Relaxed point defects in Ti3Cu2Ga (Fd-3m)

Each is one defect in a periodic cell, named by the atoms that it adds and removes. Nearby atoms may have rearranged, and its site needn't be the most stable one. Unless it was free, the lattice is the bulk crystal's, which may come from another functional.

One interstitial N atom (Cu8Ga4NTi12, net moment 11 μB), relaxed in r2SCAN with the lattice free:
25
Lattice="5.6306 0 -5.6306 -5.6306 -5.6306 0 0 5.6306 -5.6306" pbc="T T T"
Ti 4.261 4.182 -10.529
N 1.445 1.366 -9.891
Ga 2.847 5.595 -8.489
Cu -0.432 -0.51 -8.014
Cu 3.322 3.243 -8.014
Ti 1.445 1.366 -7.783
Ti 2.083 -1.449 -7.076
Ti 4.261 0.729 -7.076
Ti -1.37 2.004 -7.076
Ti 0.808 4.182 -7.076
Cu -0.432 -2.387 -6.137
Cu -2.309 -0.51 -6.137
Ga 0.044 -0.035 -5.662
Ga 2.847 2.768 -5.662
Cu 2.404 0.408 -5.219
Cu 0.487 2.325 -5.219
Ti -0.663 -4.264 -4.26
Ti 1.445 -2.156 -4.26
Ti -4.185 -0.742 -4.26
Ti -2.077 1.366 -4.26
Ti -1.37 -1.449 -3.623
Cu -3.227 -3.306 -3.302
Cu 0.487 0.408 -3.302
Ga 0.044 2.768 -2.859
Ti -4.185 -4.264 -0.738
